Relaxed structures from a DFT study of interstitial H in amorphous In-Ga-Zn oxide (In:Ga:Zn = 1:1:2)

They can include metastable forms and reference structures, such as a clean host or a free molecule. Learned potentials proposed many of the starting structures, and made any amorphous part.

A periodic cell (Ga18HIn18O90Zn36, charge -1), relaxed in r2SCAN:
163
Lattice="12.7859 0 0 0 12.7859 0 0 0 12.7859" pbc="T T T"
O 5.983 6.342 0.011
O 11.06 7.657 0.13
In 4.912 10.222 0.137
Ga 12.715 8.486 0.191
Zn 11.113 11.495 0.303
O 12.723 10.327 0.413
O 2.946 5.6 0.504
O 4.928 12.279 0.498
In 11.512 2.287 0.58
Zn 8.499 3.157 0.623
O 6.938 9.593 0.612
In 10.494 5.601 0.844
O 9.715 10.227 0.758
Zn 7.241 7.614 0.857
O 6.662 2.634 1.02
O 7.959 12.572 1.026
In 1.001 5.558 1.183
O 1.539 12.728 1.245
O 11.168 0.338 1.364
Ga 8.125 10.819 1.449
Ga 1.319 10.931 1.437
Zn 6.335 0.685 1.527
O 0.835 7.66 1.534
O 3.08 10.341 1.469
O 10.129 3.542 1.578
In 4.492 6.461 1.672
O 8.943 6.985 1.651
Zn 10.072 8.583 1.688
O 0.354 2.54 1.924
O 11.909 5.649 2.386
Zn 4.116 11.873 2.453
O 4.787 4.642 2.644
O 6.264 7.294 2.592
Zn 6.325 3.516 2.925
In 1.489 1.093 3.003
O 1.667 4.736 3.04
Ga 10.923 0.402 3.141
O 5.559 0.201 3.246
O 3.253 2.179 3.226
Zn 12.582 3.891 3.186
Zn 7.968 6.233 3.192
O 3.248 7.313 3.236
Zn 12.428 7.307 3.173
O 0.96 10.34 3.162
O 8.004 10.29 3.243
O 7.984 4.367 3.345
O 11.141 8.708 3.273
In 2.982 9.337 3.398
O 4.986 10.167 3.412
Zn 9.692 3.541 3.528
Ga 3.324 3.964 3.456
O 9.538 1.493 3.669
Ga 12.107 10.097 3.947
O 10.767 11.466 3.895
O 2.865 12.494 3.954
O 12.469 0.869 4.08
In 6.402 8.731 4.059
Zn 2.109 6.21 4.359
Ga 4.344 1.164 4.504
O 11.275 3.91 4.537
O 5.681 2.593 4.598
Ga 9.092 10.911 4.573
Zn 6.082 11.593 4.668
O 8.09 7.39 4.786
O 0.326 6.674 4.939
O 3.18 4.715 5.212
Ga 8.954 1.284 5.38
O 2.908 9.657 5.472
O 8.229 12.355 5.475
Zn 11.567 5.473 5.57
O 12.531 9.62 5.673
O 6.776 9.999 5.689
Zn 3.009 11.583 5.716
O 5.157 7.46 5.803
Ga 12.246 1.02 5.871
O 4.876 12.498 5.864
O 3.396 1.772 6.047
Zn 9.388 8.121 6.113
O 9.678 10.061 6.115
O 8.184 2.761 6.156
Ga 6.359 3.103 6.192
Zn 7.06 6.524 6.163
Zn 4.512 5.645 6.28
O 10.484 1.173 6.431
Ga 3.778 8.496 6.576
O 0.592 2.188 6.74
O 6.339 4.884 6.698
O 10.979 7.19 6.715
In 0.352 7.903 6.658
O 0.068 12.356 6.782
In 2.52 3.412 6.873
O 2.38 7.411 7.097
In 11.625 10.764 7.112
O 10.885 4.519 7.172
Zn 8.448 11.37 7.259
Zn 9.019 4.016 7.422
Ga 6.546 9.252 7.354
O 7.745 7.826 7.49
O 1.013 4.682 7.632
In 4.334 0.682 7.67
O 2.692 11.924 7.675
O 5.728 2.37 7.817
O 4.799 9.23 7.933
Zn 1.28 0.671 7.996
O 3.804 4.879 7.981
In 12.28 3.328 8.125
O 10.204 11.559 8.366
In 9.961 0.834 8.453
O 0.348 9.882 8.46
O 7.345 10.411 8.518
O 7.887 0.227 8.614
O 2.78 1.976 8.625
In 10.942 6.121 8.622
In 2.124 6.031 8.743
O 0.114 7.148 8.727
O 9.075 2.65 8.884
O 8.93 5.43 8.88
Ga 1.732 11.023 9.02
O 11.819 1.484 9.09
Zn 5.307 4.748 9.188
In 7.078 2.038 9.346
Zn 7.83 7.027 9.254
Zn 4.537 10.43 9.43
O 5.126 12.43 9.398
Ga 6.928 11.765 9.743
Ga 12.579 8.672 9.78
O 1.051 12.534 9.824
O 11.487 4.256 9.873
O 6.143 6.314 9.93
O 10.879 9.202 10.136
O 2.801 10.097 10.146
Zn 10.098 10.93 10.239
Ga 3.064 2.674 10.277
H 10.806 6.624 10.4
O 3.193 6.75 10.365
O 1.884 4.109 10.469
Ga 12.358 0.514 10.565
O 7.202 3.763 10.61
In 9.48 3.842 10.559
O 4.543 3.733 10.805
O 5.822 10.45 10.928
O 8.351 11.46 10.986
Zn 0.12 3.884 11.131
O 8.16 7.887 11.056
O 6.636 1.091 11.213
Zn 5.062 7.24 11.195
Zn 2.615 8.473 11.209
Zn 10.054 7.827 11.258
O 0.709 8.293 11.316
O 11.065 12.265 11.28
Zn 4.851 0.208 11.431
Zn 7.578 9.662 11.448
O 3.282 1.37 11.545
Zn 3.232 5.141 11.521
Zn 7.254 5.593 11.527
O 0.128 1.832 11.775
Zn 8.506 0.427 12.045
O 9.579 2.121 12.005
Zn 5.981 2.928 11.977
O 8.977 4.983 12.256
O 4.141 8.398 12.414
Zn 1.752 1.021 12.537
O 12.305 4.614 12.757

A periodic cell (Ga18HIn18O90Zn36, charge -1), relaxed in HSE06:
163
Lattice="12.7859 0 0 0 12.7859 0 0 0 12.7859" pbc="T T T"
O 5.981 6.345 0.02
O 11.065 7.664 0.116
In 4.92 10.223 0.134
Ga 12.719 8.485 0.172
Zn 11.127 11.472 0.307
O 12.744 10.319 0.428
O 2.968 5.622 0.507
O 4.921 12.262 0.499
In 11.485 2.223 0.595
Zn 8.508 3.173 0.62
O 6.936 9.596 0.609
In 10.523 5.602 0.826
O 9.714 10.22 0.762
Zn 7.244 7.615 0.86
O 6.67 2.622 1.02
O 7.948 12.557 1.026
In 1.025 5.591 1.183
O 1.555 12.713 1.264
O 11.164 0.303 1.393
Ga 8.131 10.811 1.449
Zn 6.331 0.673 1.533
O 0.831 7.667 1.519
O 3.09 10.329 1.488
Ga 1.329 10.916 1.461
O 10.16 3.538 1.556
O 8.952 6.981 1.639
In 4.508 6.432 1.697
Zn 10.084 8.575 1.688
O 0.325 2.507 1.924
O 11.907 5.663 2.378
Zn 4.099 11.884 2.449
O 6.263 7.297 2.594
O 4.777 4.625 2.663
Zn 6.325 3.507 2.933
In 1.479 1.087 3.006
O 1.663 4.734 3.019
Zn 12.563 3.902 3.147
O 5.54 0.202 3.247
Ga 10.939 0.39 3.168
O 3.228 2.177 3.241
Zn 7.985 6.236 3.186
O 3.24 7.309 3.22
Zn 12.429 7.313 3.164
O 0.97 10.321 3.179
O 8.026 10.289 3.245
O 7.993 4.365 3.296
O 11.153 8.717 3.272
In 3.012 9.326 3.401
O 5.004 10.157 3.411
Zn 9.693 3.529 3.506
Ga 3.305 3.955 3.461
O 9.555 1.484 3.678
O 10.78 11.461 3.921
In 6.438 8.744 4.038
Ga 12.116 10.094 3.962
O 2.856 12.503 3.958
O 12.48 0.869 4.101
Zn 2.1 6.203 4.346
Ga 4.336 1.166 4.509
O 11.268 3.92 4.518
O 5.687 2.577 4.602
Ga 9.097 10.913 4.585
Zn 6.037 11.576 4.662
O 8.086 7.393 4.781
O 0.323 6.675 4.938
O 3.149 4.706 5.211
Ga 8.966 1.286 5.385
O 2.934 9.662 5.457
O 8.257 12.359 5.486
Zn 11.556 5.464 5.567
O 12.522 9.617 5.692
O 6.775 9.997 5.676
Zn 2.998 11.587 5.717
O 5.134 7.452 5.798
Ga 12.251 1.037 5.888
O 4.864 12.51 5.864
O 3.403 1.791 6.059
Zn 9.379 8.122 6.122
O 9.682 10.058 6.122
O 8.193 2.761 6.153
Ga 6.369 3.097 6.188
Zn 4.51 5.624 6.25
Zn 7.022 6.556 6.159
O 10.491 1.196 6.441
O 6.33 4.883 6.635
In 0.327 7.892 6.646
Ga 3.778 8.499 6.572
O 10.965 7.167 6.712
O 0.591 2.197 6.77
O 0.059 12.366 6.786
In 2.526 3.414 6.894
O 2.358 7.443 7.093
In 11.63 10.777 7.117
O 10.911 4.509 7.19
Ga 6.546 9.27 7.346
Zn 8.461 11.38 7.266
Zn 9.044 4.003 7.428
O 7.726 7.836 7.492
In 4.341 0.694 7.663
O 1.033 4.666 7.682
O 2.684 11.937 7.67
O 5.75 2.368 7.817
O 4.803 9.231 7.922
Zn 1.297 0.68 7.993
O 3.796 4.896 7.968
In 12.293 3.333 8.159
In 9.962 0.851 8.447
O 10.213 11.583 8.355
O 0.327 9.908 8.474
O 7.33 10.437 8.504
O 7.902 0.247 8.627
O 2.807 1.979 8.63
In 10.939 6.115 8.62
In 2.131 6.065 8.713
O 0.104 7.162 8.704
O 9.07 2.652 8.898
O 8.935 5.428 8.878
Ga 1.72 11.038 9.012
O 11.8 1.5 9.112
Zn 5.254 4.76 9.213
Zn 7.82 7.015 9.25
In 7.081 2.048 9.351
Zn 4.542 10.449 9.412
O 5.13 12.439 9.367
Ga 6.931 11.788 9.737
Ga 12.562 8.676 9.768
O 1.046 12.551 9.815
O 11.481 4.25 9.893
O 6.142 6.291 9.943
O 10.867 9.203 10.122
O 2.803 10.106 10.107
Zn 10.106 10.943 10.225
Ga 3.065 2.647 10.296
H 10.82 6.638 10.377
O 3.176 6.728 10.357
O 1.877 4.05 10.518
Ga 12.355 0.514 10.565
In 9.483 3.834 10.568
O 7.224 3.736 10.651
O 4.541 3.714 10.809
O 5.818 10.5 10.926
O 8.148 7.901 11.043
O 8.356 11.463 10.971
O 6.623 1.075 11.193
Zn 0.105 3.874 11.163
Zn 5.059 7.226 11.206
Zn 2.614 8.484 11.165
Zn 10.041 7.845 11.254
O 0.706 8.317 11.295
O 11.093 12.242 11.287
Zn 4.843 0.179 11.421
Zn 7.563 9.678 11.437
Zn 3.196 5.123 11.525
Zn 7.251 5.575 11.539
O 3.276 1.344 11.557
O 0.105 1.813 11.802
Zn 8.48 0.42 12.046
O 9.58 2.107 12.013
Zn 5.976 2.9 11.982
O 9 4.986 12.252
O 4.144 8.44 12.356
Zn 1.742 1.022 12.558
O 12.348 4.693 12.757

A periodic cell (Ga18HIn18O90Zn36, charge -1), relaxed in r2SCAN:
163
Lattice="12.7859 0 0 0 12.7859 0 0 0 12.7859" pbc="T T T"
Ga 12.662 8.383 0.105
In 4.889 10.23 0.177
Zn 11.065 11.393 0.338
O 12.645 10.213 0.447
Zn 8.329 3.006 0.485
O 4.799 12.314 0.499
O 3.183 5.628 0.56
Zn 7.29 7.478 0.586
In 11.392 2.126 0.689
O 6.861 9.614 0.692
In 10.333 5.359 0.786
O 9.646 10.158 0.792
O 6.458 2.719 0.956
O 7.852 12.544 1.049
In 1.157 5.591 1.054
O 1.51 12.625 1.339
Zn 6.216 0.739 1.442
O 3.028 10.288 1.428
O 11.17 0.183 1.469
O 0.817 7.649 1.485
Ga 1.246 10.819 1.45
Ga 8.072 10.799 1.503
O 9.878 3.387 1.631
O 8.952 6.831 1.557
Zn 10.05 8.45 1.563
In 4.586 6.479 1.735
O 0.245 2.477 1.987
O 11.97 5.513 2.078
O 6.367 7.324 2.422
Zn 4.012 11.929 2.397
O 4.813 4.664 2.733
Zn 6.325 3.498 2.946
In 1.426 1.087 3.049
O 1.658 4.75 2.969
Zn 12.373 7.157 3.034
Zn 7.965 6.214 3.146
O 5.497 0.221 3.194
O 3.21 2.184 3.193
Zn 12.562 3.918 3.15
O 11.107 8.582 3.188
O 0.92 10.258 3.177
Ga 10.96 0.314 3.251
O 3.276 7.33 3.256
O 4.988 10.162 3.318
O 7.994 10.291 3.286
Ga 3.302 3.969 3.43
In 2.982 9.344 3.372
O 7.919 4.385 3.514
Zn 9.591 3.469 3.555
O 9.575 1.409 3.748
Ga 12.05 9.974 3.901
O 2.817 12.495 3.928
In 6.423 8.739 3.964
O 10.759 11.375 3.967
O 12.439 0.914 4.224
Zn 2.105 6.221 4.309
Ga 4.331 1.192 4.477
O 11.219 3.933 4.5
O 5.671 2.576 4.608
Ga 9.056 10.853 4.65
Zn 5.975 11.558 4.564
O 8.091 7.441 4.711
O 0.286 6.617 4.837
O 3.156 4.734 5.187
Ga 8.948 1.195 5.426
O 2.947 9.741 5.415
Zn 11.559 5.405 5.601
O 6.758 10.034 5.616
O 8.291 12.302 5.577
O 5.174 7.511 5.689
O 12.499 9.618 5.656
Zn 2.998 11.648 5.69
O 4.875 12.536 5.8
Ga 12.199 1.226 6.006
O 3.307 1.763 6.01
O 8.202 2.724 6.074
Zn 7.064 6.596 6.111
Zn 9.374 8.119 6.065
Ga 6.405 3.155 6.162
Zn 4.566 5.664 6.159
O 9.686 10.034 6.193
O 6.356 4.94 6.523
In 0.318 7.875 6.526
Ga 3.837 8.572 6.474
O 10.432 1.435 6.614
O 10.941 7.1 6.579
In 2.613 3.474 6.895
O 2.381 7.517 6.926
O 12.756 12.505 6.857
O 0.565 2.302 6.967
Zn 9.559 3.452 7.149
In 11.639 10.83 7.074
O 11.094 4.454 7.338
Ga 6.554 9.374 7.307
Zn 8.509 11.428 7.371
O 7.726 7.907 7.452
In 4.422 0.737 7.614
O 2.687 11.969 7.616
O 1.167 4.799 7.682
O 5.82 2.377 7.761
Zn 1.433 0.748 7.902
O 3.899 4.996 7.939
O 4.808 9.26 7.891
O 10.268 11.629 8.406
In 10.978 6.218 8.531
O 0.307 10.017 8.492
O 7.316 10.488 8.548
O 7.96 0.347 8.575
O 2.946 2.055 8.598
In 12.648 3.452 8.611
In 2.271 6.261 8.583
O 0.102 7.262 8.607
In 9.96 0.906 8.652
O 9.081 2.906 9.046
Ga 1.746 11.101 8.983
Zn 5.179 4.728 9.344
Zn 7.727 7.37 9.296
O 5.13 12.431 9.267
In 7.089 2.153 9.42
Zn 4.586 10.49 9.402
O 11.562 1.767 9.607
O 9.338 6.378 9.725
Ga 12.59 8.736 9.729
O 1.05 12.658 9.699
Ga 6.957 11.924 9.79
O 6.155 6.408 9.853
O 11.704 4.811 9.951
O 10.802 8.96 10.014
O 2.822 10.191 10.114
Zn 10.141 10.76 10.191
Ga 2.889 2.63 10.329
O 3.14 6.859 10.333
O 1.123 3.196 10.415
O 6.511 3.789 10.529
Ga 12.364 0.386 10.604
In 10.125 3.569 10.793
O 3.934 4.04 10.944
O 8.45 11.365 10.933
O 6.798 0.749 11.01
O 5.781 10.613 10.987
Zn 7.421 5.5 11.167
Zn 9.879 7.66 11.183
Zn 2.664 8.596 11.205
Zn 5.052 7.078 11.264
O 0.735 8.394 11.256
O 11.19 12 11.271
Zn 4.949 0.21 11.394
H 0.544 2.245 11.434
Zn 0.255 4.735 11.444
O 7.953 7.936 11.441
O 3.354 1.294 11.496
Zn 2.635 5.398 11.544
Zn 7.511 9.786 11.559
O 0.243 1.444 12.013
Zn 8.482 0.248 12.062
O 9.55 1.869 12.059
O 8.857 4.683 12.114
Zn 5.498 3.883 12.332
O 11.549 3.941 12.38
O 4.206 8.37 12.388
Zn 2.043 0.717 12.618
O 5.992 5.914 12.686
O 11.037 7.478 12.736

A periodic cell (Ga18HIn18O90Zn36, charge -1), relaxed in HSE06:
163
Lattice="12.7859 0 0 0 12.7859 0 0 0 12.7859" pbc="T T T"
Ga 12.667 8.388 0.092
In 4.894 10.239 0.174
Zn 11.084 11.391 0.349
Zn 8.338 3.01 0.487
O 12.67 10.214 0.452
O 4.793 12.305 0.498
O 3.195 5.736 0.562
Zn 7.29 7.47 0.579
In 11.384 2.123 0.698
O 6.858 9.624 0.691
In 10.335 5.355 0.779
O 9.652 10.163 0.8
O 6.465 2.712 0.957
In 1.172 5.622 1.04
O 7.845 12.536 1.048
Zn 6.209 0.725 1.446
O 1.541 12.61 1.355
O 11.174 0.188 1.478
O 8.957 6.827 1.545
O 0.809 7.657 1.476
O 3.042 10.279 1.455
Ga 1.26 10.805 1.472
Ga 8.079 10.797 1.502
O 9.886 3.393 1.627
Zn 10.062 8.448 1.558
In 4.593 6.466 1.79
O 0.226 2.451 2.001
O 11.973 5.522 2.048
O 6.362 7.331 2.427
Zn 3.99 11.941 2.395
O 4.788 4.64 2.734
O 1.659 4.761 2.944
Zn 6.319 3.496 2.954
Zn 12.373 7.155 3.023
In 1.417 1.078 3.051
Zn 12.555 3.933 3.12
Zn 7.975 6.223 3.146
O 5.473 0.221 3.194
O 3.183 2.182 3.215
O 11.118 8.587 3.185
O 0.929 10.24 3.19
Ga 10.976 0.316 3.26
O 3.274 7.333 3.274
O 5.003 10.148 3.331
O 8.014 10.294 3.286
Ga 3.278 3.96 3.44
In 3.005 9.34 3.386
O 7.917 4.388 3.487
Zn 9.585 3.466 3.55
O 9.591 1.405 3.757
Ga 12.057 9.968 3.911
O 2.803 12.502 3.938
In 6.458 8.757 3.952
O 10.774 11.375 3.967
O 12.448 0.91 4.24
Zn 2.092 6.215 4.307
Ga 4.321 1.193 4.484
O 11.214 3.956 4.476
O 5.672 2.564 4.611
Ga 9.072 10.863 4.649
Zn 5.939 11.55 4.567
O 8.079 7.444 4.714
O 0.278 6.62 4.839
O 3.13 4.724 5.19
Ga 8.964 1.198 5.431
O 2.966 9.743 5.415
Zn 11.547 5.402 5.602
O 6.756 10.035 5.612
O 8.32 12.307 5.581
O 5.153 7.498 5.704
O 12.488 9.607 5.669
Zn 2.987 11.65 5.696
O 4.861 12.546 5.802
Ga 12.208 1.22 6.02
O 3.316 1.779 6.026
O 8.215 2.726 6.067
Zn 4.561 5.643 6.149
Zn 7.028 6.62 6.121
Zn 9.362 8.121 6.078
Ga 6.417 3.147 6.156
O 9.694 10.035 6.187
O 6.354 4.932 6.482
In 0.295 7.863 6.526
Ga 3.831 8.568 6.482
O 10.441 1.438 6.621
O 10.926 7.086 6.587
In 2.615 3.472 6.913
O 2.359 7.535 6.938
O 12.755 12.497 6.857
O 0.561 2.297 6.989
In 11.645 10.83 7.077
Zn 9.561 3.442 7.172
O 11.1 4.449 7.342
Ga 6.548 9.384 7.301
Zn 8.521 11.427 7.37
O 7.711 7.916 7.456
In 4.426 0.75 7.609
O 2.68 11.978 7.619
O 1.179 4.783 7.71
O 5.844 2.366 7.754
Zn 1.44 0.752 7.916
O 3.898 4.991 7.936
O 4.809 9.264 7.885
O 10.279 11.636 8.397
In 10.98 6.199 8.531
O 0.295 10.019 8.494
O 7.309 10.501 8.535
O 7.978 0.354 8.58
In 9.967 0.904 8.645
O 2.961 2.06 8.606
In 12.65 3.45 8.623
In 2.28 6.259 8.564
O 0.079 7.261 8.597
Ga 1.732 11.104 8.971
O 9.084 2.897 9.06
O 5.139 12.441 9.238
Zn 7.725 7.371 9.3
In 7.094 2.15 9.414
Zn 5.171 4.735 9.356
Zn 4.584 10.509 9.389
O 11.557 1.756 9.604
O 9.35 6.399 9.71
Ga 12.579 8.733 9.722
O 1.037 12.652 9.698
Ga 6.961 11.934 9.777
O 6.155 6.403 9.857
O 11.69 4.788 9.951
O 10.804 8.977 10.024
O 2.818 10.194 10.08
Zn 10.148 10.778 10.189
Ga 2.888 2.617 10.339
O 3.122 6.831 10.319
O 1.127 3.188 10.417
O 6.512 3.777 10.521
Ga 12.36 0.387 10.604
In 10.126 3.549 10.804
O 8.447 11.37 10.921
O 6.792 0.756 10.992
O 3.937 4.018 10.964
O 5.776 10.663 10.984
Zn 7.417 5.487 11.165
Zn 9.875 7.677 11.178
O 0.729 8.397 11.242
Zn 2.662 8.593 11.157
Zn 5.055 7.07 11.281
O 11.199 12 11.28
Zn 4.947 0.184 11.379
H 0.543 2.235 11.44
O 7.947 7.955 11.427
O 3.349 1.274 11.492
Zn 0.244 4.712 11.452
Zn 2.662 5.386 11.563
Zn 7.493 9.803 11.556
O 0.243 1.44 12.012
Zn 8.462 0.248 12.057
O 9.549 1.863 12.064
O 8.871 4.683 12.103
Zn 5.516 3.866 12.329
O 4.215 8.426 12.318
O 11.535 3.921 12.382
Zn 2.031 0.709 12.618
O 6.007 5.911 12.686
O 11.042 7.487 12.729

A periodic cell (Ga18In18O90Zn36), relaxed in r2SCAN:
162
Lattice="12.7859 0 0 0 12.7859 0 0 0 12.7859" pbc="T T T"
O 12.24 4.495 0.026
O 11.026 7.534 0.026
In 4.866 10.202 0.126
Ga 12.675 8.393 0.152
Zn 11.101 11.435 0.278
O 12.681 10.235 0.401
O 2.846 5.508 0.469
O 4.882 12.294 0.503
In 11.501 2.225 0.608
Zn 8.46 3.078 0.588
O 6.871 9.702 0.692
Zn 7.374 7.727 0.794
O 9.685 10.202 0.768
In 10.463 5.52 0.919
O 6.596 2.675 0.971
O 7.961 12.617 1.031
In 0.941 5.452 1.214
O 1.506 12.683 1.22
O 11.18 0.256 1.363
O 3.048 10.283 1.393
Ga 1.288 10.879 1.389
Zn 6.289 0.714 1.475
In 4.45 6.41 1.546
O 0.754 7.557 1.511
Ga 8.119 10.867 1.472
O 10.073 3.437 1.606
O 8.983 6.955 1.694
Zn 10.091 8.559 1.662
O 0.295 2.482 1.994
O 6.27 7.274 2.367
Zn 4.099 11.891 2.403
O 11.858 5.564 2.461
O 4.734 4.628 2.608
Zn 6.271 3.503 2.918
In 1.454 1.026 3.009
Ga 10.93 0.324 3.138
O 1.614 4.665 3.06
Zn 7.924 6.175 3.13
O 3.236 7.284 3.146
O 0.952 10.293 3.123
O 5.559 0.209 3.237
O 3.217 2.128 3.198
Zn 12.399 7.26 3.166
O 8.02 10.239 3.232
Zn 12.518 3.812 3.262
O 11.128 8.671 3.276
In 2.981 9.309 3.348
O 4.972 10.151 3.335
Ga 3.296 3.913 3.435
O 7.932 4.328 3.382
Zn 9.62 3.448 3.526
O 9.529 1.394 3.656
In 6.401 8.711 3.913
Ga 12.114 10.057 3.937
O 10.761 11.407 3.928
O 2.849 12.434 3.913
O 12.429 0.844 4.127
Zn 2.112 6.191 4.28
Ga 4.319 1.148 4.489
O 5.564 2.648 4.613
O 11.177 3.84 4.618
Ga 9.088 10.804 4.592
Zn 6.023 11.546 4.627
O 8.015 7.365 4.712
O 0.338 6.644 4.924
O 3.139 4.685 5.18
Ga 8.868 1.126 5.316
O 2.907 9.625 5.421
Zn 11.582 5.451 5.542
O 8.221 12.228 5.498
O 6.726 9.943 5.604
O 5.09 7.413 5.729
O 12.556 9.625 5.676
Zn 3.005 11.548 5.688
O 4.857 12.486 5.839
Ga 12.141 1.104 5.899
O 3.317 1.718 6.025
O 8.066 2.627 5.975
Zn 9.355 8.065 6.028
Zn 6.956 6.537 6.085
O 9.671 9.987 6.145
Ga 6.296 3.12 6.202
Zn 4.461 5.621 6.227
O 10.366 1.367 6.49
Ga 3.771 8.484 6.548
O 10.963 7.141 6.636
In 0.353 7.888 6.623
O 6.305 4.896 6.744
O 0.526 2.221 6.783
In 2.48 3.398 6.832
O 12.685 12.435 6.841
Zn 9.461 3.398 6.943
O 2.346 7.462 7.142
In 11.601 10.742 7.105
O 10.896 4.517 7.237
Ga 6.532 9.316 7.31
Zn 8.452 11.378 7.326
O 7.721 7.842 7.411
O 0.98 4.732 7.581
O 2.62 11.889 7.627
In 4.311 0.669 7.651
O 5.709 2.392 7.843
Zn 1.274 0.645 7.945
O 3.756 4.873 7.925
O 4.795 9.21 7.902
In 12.358 3.368 8.265
O 10.202 11.544 8.386
O 0.283 9.906 8.523
O 7.276 10.457 8.532
O 7.916 0.284 8.569
In 9.947 0.835 8.556
O 2.745 1.977 8.584
In 10.99 6.151 8.558
In 2.123 6.028 8.72
O 0.054 7.145 8.738
O 9.074 2.79 8.822
Ga 1.732 11.008 9.037
Zn 5.317 4.749 9.055
Zn 7.779 7.083 9.126
O 11.748 1.569 9.219
O 5.062 12.409 9.333
In 7.075 2.103 9.392
Zn 4.557 10.436 9.405
O 6.214 6.3 9.832
O 9.377 6.26 9.806
Ga 12.56 8.668 9.81
Ga 6.918 11.885 9.804
O 1.062 12.55 9.799
O 11.496 4.404 9.929
O 10.775 8.951 10.111
O 2.814 10.064 10.142
Ga 3.07 2.674 10.226
Zn 10.127 10.782 10.216
O 3.198 6.735 10.337
O 1.823 4.076 10.397
Ga 12.374 0.479 10.588
In 9.528 3.807 10.625
O 4.516 3.793 10.683
O 7.258 3.756 10.681
O 6.771 0.751 11.015
O 5.779 10.486 10.955
O 8.415 11.356 10.953
Zn 0.123 3.833 11.193
Zn 5.068 7.064 11.17
Zn 2.673 8.445 11.219
O 11.114 12.14 11.232
Zn 9.847 7.662 11.271
O 0.739 8.27 11.304
Zn 4.89 0.285 11.452
O 3.303 1.405 11.526
Zn 3.162 5.12 11.479
Zn 7.413 5.738 11.49
Zn 7.515 9.728 11.531
O 7.919 7.827 11.622
O 0.141 1.786 11.81
Zn 8.532 0.352 12.02
O 9.617 2.059 11.98
Zn 5.836 3.687 12.208
O 8.983 4.913 12.337
O 4.244 8.255 12.444
Zn 1.804 0.973 12.523
O 5.742 5.723 12.612
